Relaxed surfaces of BTaSi11Nb11 (P1)

Miller indices refer to the conventional cell with roughly a = 7.4 Å, b = 7.9 Å, c = 7.9 Å, alpha = 82.5°, beta = 62.2°, gamma = 62.2°. A slab's termination, or an adsorbate's site, needn't be the most stable one. Unless it was free, the lattice is the bulk crystal's, which may come from another functional.

A (2-12) slab (5 B, 55 Nb, 55 Si and 5 Ta atoms), relaxed in r2SCAN with the first 35 atoms held:
120
Lattice="7.9145 0 0 0.3616 18.6055 0 0 0 25.6685" pbc="T T F"
Si 6.606 2.324 10.789
Si 2.717 5.508 10.818
Si 6.747 8.623 10.828
Si 6.882 14.83 10.815
Si 2.963 17.907 10.82
Si 2.931 11.731 10.884
Si 0.669 8.589 12.34
Nb 6.638 0.279 12.427
Si 0.457 2.356 12.432
Si 4.53 5.498 12.357
B 4.521 11.771 12.401
Ta 6.813 12.648 12.495
Si 0.604 14.714 12.535
Nb 2.991 15.804 12.52
Si 4.64 17.843 12.501
Nb 2.855 3.572 12.742
Nb 6.87 6.627 12.654
Nb 3.038 9.799 12.666
Nb 1.959 0.391 13.094
Nb 6.023 3.502 13.103
Nb 2.135 6.6 13.096
Nb 6.047 9.787 13.083
Nb 2.182 12.766 13.132
Nb 6.206 15.86 13.129
Si 4.553 13.796 13.234
Si 4.332 1.488 13.273
Si 0.516 4.597 13.329
Si 4.468 7.695 13.26
Si 0.548 10.772 13.265
Si 0.664 16.979 13.263
Si 6.169 1.455 14.785
B 2.106 4.637 14.846
Si 2.477 16.969 14.801
Nb 4.585 11.75 14.872
Si 6.319 13.827 14.877
Si 1.112 1.115 7.336
Si 5.144 4.171 7.369
Si 1.341 13.479 7.407
Si 5.37 16.638 7.424
Si 5.226 10.327 7.462
B 1.309 7.335 7.768
Nb 3.498 2.245 7.939
Nb 7.624 5.484 7.932
Nb 7.662 11.476 7.925
Nb 3.75 14.642 7.907
Si 1.143 3.376 8.034
Si 5.176 6.427 8.002
Ta 3.574 8.37 7.993
Si 1.266 9.423 7.951
Si 5.286 12.623 8.009
Si 1.376 15.763 8.022
Nb 7.754 17.822 8.031
Si 5.067 0.264 8.205
Nb 6.701 2.264 8.3
Nb 2.728 5.454 8.295
Nb 6.827 8.429 8.314
Nb 2.886 11.55 8.326
Nb 6.914 14.7 8.292
Nb 3.006 17.827 8.301
Si 6.843 12.636 9.942
B 6.563 0.269 9.973
Si 6.682 6.384 10.045
Si 2.941 15.734 9.959
Ta 0.968 1.216 10.075
Si 2.653 3.27 10.058
Nb 5.095 4.348 10.102
Nb 1.177 7.453 10.114
Si 2.811 9.523 10.06
Nb 1.336 13.71 10.175
Nb 5.415 16.9 10.169
Nb 5.242 10.647 10.253
Nb 4.253 1.287 10.611
Nb 0.352 4.385 10.617
Nb 4.385 7.514 10.58
Nb 0.507 10.651 10.593
Nb 4.52 13.743 10.573
Nb 0.542 16.916 10.597
Si 6.158 7.616 14.889
Si 2.239 10.721 14.901
Ta 4.465 5.554 15.045
Nb 0.617 8.701 15.068
Nb 4.82 18.077 15.146
Nb 0.622 2.649 15.158
Nb 0.801 14.994 15.176
Nb 3.652 2.651 15.51
Nb 3.79 8.727 15.55
Nb 7.812 11.862 15.549
Nb 7.995 18.073 15.532
Nb 7.688 5.622 15.563
Nb 3.958 14.969 15.55
Si 2.111 0.557 15.683
Si 6.114 3.608 15.707
Si 2.174 6.645 15.651
Si 6.202 9.848 15.696
Si 2.315 12.947 15.718
Si 6.396 16.058 15.703
Nb 2.114 4.6 17.272
Ta 2.308 17.031 17.329
Nb 6.049 1.514 17.363
Nb 6.118 7.756 17.392
Nb 2.238 10.868 17.4
Nb 6.312 14.085 17.397
B 7.893 16.105 17.376
Si 3.723 6.68 17.599
Si 3.874 12.956 17.634
Si 3.636 0.459 17.67
Si 7.639 3.592 17.681
Nb 1.377 7.807 17.726
Si 7.753 9.833 17.673
Nb 1.448 14.175 17.745
Nb 1.26 1.582 17.767
Nb 5.274 4.704 17.75
Nb 5.394 10.917 17.769
Nb 5.594 17.091 17.772
Si 7.962 18.09 18.232
Si 3.678 2.737 18.288
Si 7.688 5.854 18.307
Si 3.775 8.947 18.308
Si 7.811 12.116 18.291
Si 3.893 15.215 18.332

A (230) slab (5 B, 55 Nb, 55 Si and 5 Ta atoms), relaxed in r2SCAN with the first 34 atoms held:
120
Lattice="7.9171 0 0 0.3647 18.5994 0 0 0 25.683" pbc="T T F"
Si 5.424 14.983 10.806
Nb 7.154 17.057 10.816
B 1.367 5.582 10.852
Si 5.211 8.751 10.898
Si 1.349 11.841 10.882
Si 2.973 5.617 12.34
Si 6.929 2.518 12.405
Si 7.047 8.723 12.404
Si 3.146 11.824 12.437
Si 3.281 18.027 12.422
Nb 5.521 12.93 12.532
Si 7.172 15.013 12.471
Nb 1.633 16.026 12.533
Nb 5.342 0.433 12.614
Nb 1.346 3.628 12.611
Nb 5.376 6.727 12.607
Nb 1.494 9.798 12.572
Ta 0.613 6.638 12.936
Nb 0.431 0.411 13.013
Nb 4.514 3.581 13.023
Si 3.222 14.092 13.145
Si 7.104 10.967 13.182
Nb 0.831 13.002 13.167
Nb 4.929 16.157 13.194
Si 2.796 1.618 13.343
Si 6.851 4.708 13.327
Si 3.009 7.85 13.251
Nb 4.739 9.924 13.261
B 7.234 17.049 13.297
Si 4.631 1.591 14.849
Si 0.922 17.083 14.785
Si 0.731 4.691 14.882
Si 0.866 10.895 14.867
Si 4.878 13.985 14.85
Si 7.6 1.266 7.365
Si 3.695 4.337 7.366
Si 7.7 7.457 7.406
Si 7.837 13.613 7.36
Si 3.933 16.702 7.375
Si 3.781 10.722 7.464
Nb 6.097 5.489 7.929
Nb 2.209 8.609 7.915
Nb 6.147 11.716 7.907
Nb 2.381 14.646 7.934
Nb 6.342 17.907 7.912
Si 3.623 0.384 8.013
Nb 2.085 2.402 7.966
Si 3.746 6.603 8
Si 7.744 9.737 8.005
Si 7.863 15.867 8.047
Si 7.656 3.524 8.087
Ta 5.263 2.453 8.306
Nb 5.331 8.686 8.322
Nb 1.508 11.779 8.346
B 3.86 12.72 8.335
Nb 5.43 14.74 8.285
Nb 1.59 17.947 8.28
Nb 1.355 5.602 8.418
Si 5.165 0.349 10
Si 1.279 3.561 10.048
Si 5.267 6.594 9.982
Si 1.359 9.655 9.986
Si 5.358 12.761 9.97
Si 1.507 15.865 9.956
Nb 7.578 1.465 10.12
Nb 3.685 4.572 10.11
Nb 3.917 16.935 10.117
Nb 7.738 7.558 10.181
Nb 3.753 10.753 10.161
Nb 7.794 13.854 10.151
Nb 2.849 7.561 10.519
Nb 6.922 10.735 10.527
Ta 3.025 13.821 10.505
Nb 2.844 1.502 10.62
Nb 6.912 4.644 10.641
Si 5.218 2.584 10.802
Si 1.588 18.084 10.782
Si 4.767 7.883 14.877
Nb 3.109 5.804 15.046
Nb 6.991 2.678 15.086
Nb 7.124 8.909 15.061
Nb 3.29 11.904 15.089
Nb 7.238 15.078 15.127
Nb 3.336 18.174 15.112
Ta 6.51 18.162 15.431
Nb 6.335 11.914 15.511
Nb 2.495 15.098 15.507
Si 0.656 0.685 15.636
Nb 2.285 2.751 15.57
Si 4.706 3.823 15.636
Nb 6.29 5.864 15.581
Si 0.82 6.936 15.618
Nb 2.508 8.991 15.61
B 4.836 9.947 15.711
Si 0.89 13.073 15.724
Si 4.902 16.17 15.741
Nb 0.934 17.245 17.346
Nb 4.552 1.77 17.36
Nb 0.75 4.763 17.392
Nb 4.691 7.942 17.375
Nb 0.83 10.99 17.391
Nb 4.827 14.095 17.384
Si 6.326 9.937 17.478
Si 2.335 6.841 17.648
Ta 3.994 10.992 17.624
Si 2.198 0.785 17.725
Nb 7.811 1.831 17.714
Si 6.214 3.779 17.666
Nb 3.765 4.73 17.744
Nb 7.897 7.959 17.741
Si 2.453 13.042 17.673
Si 6.453 16.175 17.676
Nb 7.994 14.161 17.777
Nb 4.083 17.329 17.759
B 2.195 2.882 17.91
Si 6.517 18.467 18.212
Si 6.244 6.037 18.311
Si 6.365 12.164 18.263
Si 2.49 15.326 18.276
Si 2.368 9.101 18.359

A (203) slab (5 B, 55 Nb, 55 Si and 5 Ta atoms), relaxed in r2SCAN with the first 35 atoms held:
120
Lattice="7.9187 0 0 -0.3568 18.5955 0 0 0 25.6643" pbc="T T F"
Nb 6.796 1.528 10.793
Si 5.065 3.608 10.78
B 1.015 13.005 10.82
Si 0.985 6.746 10.856
Si 4.844 9.843 10.879
Si 2.592 12.982 12.34
Si 2.924 0.56 12.392
Si 6.825 3.572 12.432
Si 2.791 6.765 12.405
Si 6.678 9.877 12.395
Si 6.556 16.07 12.394
Nb 1.276 2.543 12.533
Nb 5.174 5.649 12.542
Nb 1.135 8.791 12.545
Nb 4.988 11.881 12.565
Nb 0.972 14.986 12.572
Nb 4.987 18.154 12.588
Nb 0.253 11.954 12.925
Nb 4.145 15.011 13.01
Ta 0.061 18.179 12.99
Si 2.854 4.5 13.129
Nb 0.467 5.589 13.144
Nb 4.567 2.439 13.163
Si 6.747 7.626 13.159
Nb 4.382 8.658 13.238
Si 2.651 10.738 13.225
B 6.877 1.539 13.265
Si 6.49 13.876 13.301
Si 2.431 16.973 13.324
Si 0.535 1.516 14.785
Si 4.499 4.604 14.839
Si 0.51 7.69 14.837
Si 4.265 17.007 14.84
Si 4.411 10.702 14.877
Si 0.378 13.895 14.85
Si 7.469 4.982 7.332
Si 3.574 1.913 7.351
Si 3.418 7.869 7.435
Si 7.335 11.126 7.377
Si 3.328 14.242 7.356
Si 7.245 17.336 7.361
Nb 5.976 0.709 7.893
Nb 2.017 3.951 7.918
Nb 5.779 6.865 7.889
Nb 1.842 9.981 7.896
Nb 5.738 13.092 7.904
Nb 1.727 16.197 7.944
Si 7.496 2.735 8.034
Si 7.377 8.851 7.993
Si 3.38 11.979 7.98
Si 3.266 18.223 7.988
Si 7.3 15.065 8.055
Nb 1.225 0.659 8.264
Ta 5.063 3.867 8.271
B 3.516 5.859 8.284
Nb 1.146 6.812 8.32
Nb 4.965 9.9 8.302
Nb 4.903 16.143 8.268
Nb 0.991 12.98 8.391
Si 1.14 2.738 9.948
Si 4.983 5.846 9.971
Si 0.991 8.936 9.966
Si 4.907 11.994 9.954
Si 0.922 15.024 10.014
Si 4.813 18.234 9.972
Nb 3.559 1.658 10.091
Nb 7.41 4.75 10.112
Nb 3.383 7.857 10.132
Nb 3.321 14.002 10.097
Nb 7.232 17.123 10.122
Nb 7.376 11.026 10.154
Nb 2.667 4.774 10.493
Nb 6.558 7.862 10.516
Ta 2.473 11.034 10.496
Nb 6.552 13.944 10.615
Nb 2.486 17.083 10.594
Si 1.231 0.511 10.76
Si 4.86 15.999 10.769
Nb 2.95 0.427 15.081
Nb 6.864 3.533 15.09
Nb 2.931 6.688 15.07
Nb 6.763 9.665 15.055
Nb 2.754 12.78 15.051
Nb 6.635 15.911 15.061
Nb 6.144 0.428 15.413
Nb 2.125 3.494 15.49
Ta 5.964 6.679 15.498
Nb 2.134 9.604 15.579
Si 0.451 11.654 15.608
Nb 5.93 12.726 15.559
Si 4.351 14.77 15.597
Nb 1.928 15.833 15.55
Si 0.294 17.901 15.619
Si 4.537 2.415 15.715
Si 0.524 5.52 15.699
B 4.475 8.634 15.697
Nb 0.572 1.342 17.339
Nb 4.466 4.494 17.36
Nb 0.443 7.6 17.361
Nb 4.315 10.656 17.367
Nb 0.392 13.828 17.372
Nb 4.186 16.8 17.352
Si 5.951 8.654 17.463
Si 2.085 5.547 17.643
Nb 3.63 7.594 17.634
Si 1.958 11.755 17.649
Si 5.851 14.807 17.643
Nb 3.71 1.264 17.736
Si 6.086 2.411 17.653
Nb 7.629 4.426 17.75
Nb 7.516 10.638 17.728
Ta 3.397 13.855 17.694
Nb 7.453 16.751 17.695
Si 1.839 17.795 17.711
B 1.86 15.687 17.9
Si 6.147 0.117 18.195
Si 6.01 6.42 18.241
Si 2.121 3.266 18.258
Si 1.989 9.492 18.326
Si 5.858 12.56 18.295

A (22-1) slab (5 B, 55 Nb, 55 Si and 5 Ta atoms), relaxed in r2SCAN with the first 34 atoms held:
120
Lattice="7.9176 0 0 -0.36 18.6036 0 0 0 25.6891" pbc="T T F"
Si 2.608 0.687 10.812
Si 6.512 3.776 10.828
Si 6.38 9.983 10.844
Si 2.372 13.094 10.814
Si 2.553 6.878 10.906
Si 0.31 10.012 12.338
B 4.151 6.834 12.415
Si 4.17 13.108 12.365
Si 0.091 16.246 12.442
Ta 6.283 18.328 12.424
Si 4.272 0.756 12.507
Nb 2.638 2.794 12.516
Si 0.246 3.884 12.537
Nb 6.457 5.944 12.498
Nb 2.676 8.802 12.68
Nb 6.509 11.975 12.66
Nb 2.485 15.032 12.746
Nb 5.863 2.712 13.149
Nb 5.683 8.816 13.091
Nb 1.757 12.014 13.076
Nb 5.656 15.123 13.079
Nb 1.594 18.21 13.103
Si 4.212 4.797 13.217
Nb 1.841 5.821 13.157
Si 0.316 1.623 13.258
Si 0.192 7.819 13.256
Si 4.097 10.909 13.272
Si 3.965 17.116 13.288
Si 0.137 14.01 13.351
Si 2.115 1.637 14.809
Si 5.812 17.145 14.783
Si 5.953 4.775 14.886
Ta 4.228 6.857 14.869
B 1.736 13.966 14.859
Si 0.747 17.492 7.344
Si 5.002 1.974 7.428
Si 0.994 5.116 7.406
Si 4.784 14.431 7.376
Si 4.873 8.269 7.473
B 0.908 11.273 7.778
Ta 3.394 3.969 7.938
Nb 7.311 7.116 7.927
Nb 7.259 13.121 7.946
Nb 3.136 16.353 7.943
Nb 7.386 0.787 8.038
Si 1.011 2.841 8.026
Si 4.937 5.979 7.997
Si 0.909 9.174 7.968
Nb 3.208 10.231 7.97
Si 4.809 12.175 8.019
Si 0.777 15.232 8.044
Si 4.701 18.34 8.214
Nb 2.645 0.791 8.296
Nb 6.544 3.905 8.295
Nb 2.536 7.031 8.337
Nb 6.48 10.177 8.327
Nb 2.354 13.148 8.302
Nb 6.335 16.338 8.316
Si 2.572 2.865 9.975
Si 6.483 5.971 9.951
Si 2.456 9.079 10.05
B 6.196 18.338 9.987
Ta 0.822 11.149 10.107
Si 6.314 12.215 10.055
Nb 4.736 14.257 10.106
Si 2.292 15.332 10.062
Nb 0.605 17.378 10.088
Nb 5.053 1.704 10.18
Nb 0.971 4.896 10.181
Nb 4.877 7.958 10.26
Nb 0.173 1.685 10.605
Nb 4.147 4.863 10.556
Nb 0.143 7.978 10.569
Nb 4.019 11.089 10.592
Nb -0.002 14.19 10.642
Nb 3.906 17.309 10.625
Si 6.257 16.275 10.811
Si 1.87 7.876 14.905
Si 5.798 10.981 14.894
Nb 4.106 13.034 15.046
Nb 0.255 9.895 15.065
Nb 4.457 0.525 15.157
Nb 0.434 3.615 15.178
Nb 0.26 15.948 15.173
Nb 7.626 0.533 15.52
Nb 3.597 3.647 15.539
Nb 3.286 15.951 15.516
Nb 7.449 6.741 15.559
Nb 3.44 9.847 15.558
Si 1.824 11.943 15.635
Nb 7.34 12.968 15.577
Si 6.03 2.548 15.717
Si 1.953 5.657 15.731
Si 5.849 8.751 15.696
Si 5.756 14.984 15.701
Si 1.744 18.048 15.693
Nb 1.951 1.564 17.344
Ta 1.749 13.998 17.257
B 7.514 2.499 17.382
Nb 5.954 4.517 17.408
Nb 1.879 7.737 17.404
Nb 5.756 10.847 17.398
Nb 5.688 17.077 17.358
Si 3.519 5.653 17.634
Si 3.36 11.922 17.606
Nb 1.084 4.43 17.747
Si 7.397 8.769 17.676
Nb 1.02 10.798 17.72
Si 7.277 15.001 17.689
Si 3.274 18.122 17.672
Nb 5.233 1.498 17.777
Nb 5.034 7.689 17.768
Nb 4.916 13.893 17.756
Nb 0.902 16.992 17.769
Si 7.601 0.5 18.22
Si 3.543 3.396 18.323
Si 7.452 6.488 18.299
Si 3.414 9.655 18.319
Si 7.339 12.744 18.315
Si 3.312 15.843 18.293

A (101) slab (2 B, 22 Nb, 22 Si and 2 Ta atoms), relaxed in r2SCAN with the first 19 atoms held:
48
Lattice="7.9145 0 0 2.4147 7.5415 0 0 0 26.4499" pbc="T T F"
Si 4.225 4.035 11.04
Nb 2.647 6.071 10.973
Nb 1.838 2.999 11.379
Si 8.191 5.13 11.404
Si 8.104 1.064 12.022
Nb 6.538 3.144 11.973
Nb 5.745 0.055 12.29
Si 4.165 2.129 12.463
Nb 2.509 0.165 12.957
Si 6.425 5.633 12.968
Si 2.55 6.727 13.482
Nb 4.027 4.583 13.655
Si 2.352 2.636 13.915
Nb 8.774 4.766 13.974
Si 6.366 3.804 14.542
Nb 7.927 1.665 14.562
Si 8.628 7.249 14.901
Nb 4.747 1.834 14.972
Si 2.415 0.851 15.482
Si 3.63 1.759 7.434
Si 5.808 5.032 7.705
Nb 7.31 7.07 7.864
Nb 4.403 7.158 8.173
Si 9.778 6.358 8.343
Nb 3.417 4.189 8.626
Si 1.657 2.214 8.654
Nb 8.167 4.401 9.03
Si 5.829 3.271 9.26
Nb 7.32 1.167 9.614
Nb 4.294 1.304 10.002
B 8.208 6.788 10.02
Ta 5.871 5.954 10.363
Si 1.869 0.511 10.478
Nb 6.295 6.223 15.605
B 4.773 4.231 15.958
Nb 3.303 6.359 15.963
Ta 2.486 3.44 16.411
Si 8.747 5.477 16.447
Nb 7.129 3.556 16.883
Si 0.811 1.552 17.222
Nb 6.365 0.399 17.37
Si 4.899 2.587 17.629
Nb 3.244 0.564 17.83
Nb 4.688 5.127 18.124
Si 7.183 5.953 18.282
Nb 1.809 5.231 18.709
Si 3.262 7.256 18.679
Si 3.038 3.015 19.005
